Relaxed point defects in TiSi2 (Cmcm)

Each is one defect in a periodic cell, named by the atoms that it adds and removes. Nearby atoms may have rearranged, and its site needn't be the most stable one. Unless it was free, the lattice is the bulk crystal's, which may come from another functional.

Cr in place of one Ti atom (CrSi48Ti23), relaxed in PBEsol:
72
Lattice="10.5434 0 0 -5.2717 6.6678 -7.1181 5.2717 6.6678 7.1181" pbc="T T T"
Si -3.534 5.859 -6.228
Si 0 5.867 -6.228
Si 3.534 5.859 -6.228
Ti -1.767 5.309 -4.452
Ti 1.767 5.309 -4.452
Si 0 7.47 -4.453
Si 3.566 7.489 -4.478
Si 6.978 7.489 -4.478
Ti 5.272 5.303 -4.448
Si -1.755 3.339 -2.669
Si 1.755 3.339 -2.669
Si 5.272 3.334 -2.663
Si 0 5.863 -2.674
Si 3.519 5.885 -2.675
Si 7.024 5.885 -2.675
Ti -1.764 8.028 -2.68
Ti 1.764 8.028 -2.68
Ti 5.272 8.035 -2.657
Si 0 10.001 -2.676
Si 3.517 10.007 -2.669
Si 7.027 10.007 -2.669
Si 1.706 0.822 -0.861
Si 8.837 0.822 -0.861
Si 0 3.304 -0.885
Si 3.511 3.322 -0.888
Si 7.032 3.322 -0.888
Ti 1.752 5.285 -0.886
Ti 5.272 5.295 -0.889
Ti 8.792 5.285 -0.886
Si 0 7.465 -0.896
Si 3.514 7.464 -0.885
Si 7.03 7.464 -0.885
Si 1.755 9.993 -0.89
Si 5.272 10 -0.888
Si 8.788 9.993 -0.89
Ti 0 11.97 -0.891
Ti 3.504 11.977 -0.887
Ti 7.039 11.977 -0.887
Ti 3.501 1.363 0.89
Ti 7.042 1.363 0.89
Cr 10.543 1.479 0.89
Si 1.745 3.327 0.89
Si 5.272 3.328 0.89
Si 8.798 3.327 0.89
Si 3.511 5.856 0.89
Si 7.033 5.856 0.89
Si 10.543 5.864 0.89
Ti 1.756 8.032 0.89
Ti 5.272 8.036 0.89
Ti 8.788 8.032 0.89
Si 3.51 10.011 0.89
Si 7.033 10.011 0.89
Si 10.543 10.004 0.89
Si 3.511 3.322 2.667
Si 7.032 3.322 2.667
Si 10.543 3.304 2.665
Ti 5.272 5.295 2.669
Ti 8.792 5.285 2.665
Ti 12.295 5.285 2.665
Si 3.514 7.464 2.664
Si 7.03 7.464 2.664
Si 10.543 7.465 2.675
Si 5.272 10 2.667
Si 8.788 9.993 2.669
Si 12.299 9.993 2.669
Ti 5.272 8.035 4.436
Si 3.519 5.885 4.454
Si 7.024 5.885 4.454
Si 10.543 5.863 4.454
Ti 8.779 8.028 4.459
Ti 12.307 8.028 4.459
Si 10.543 7.47 6.233
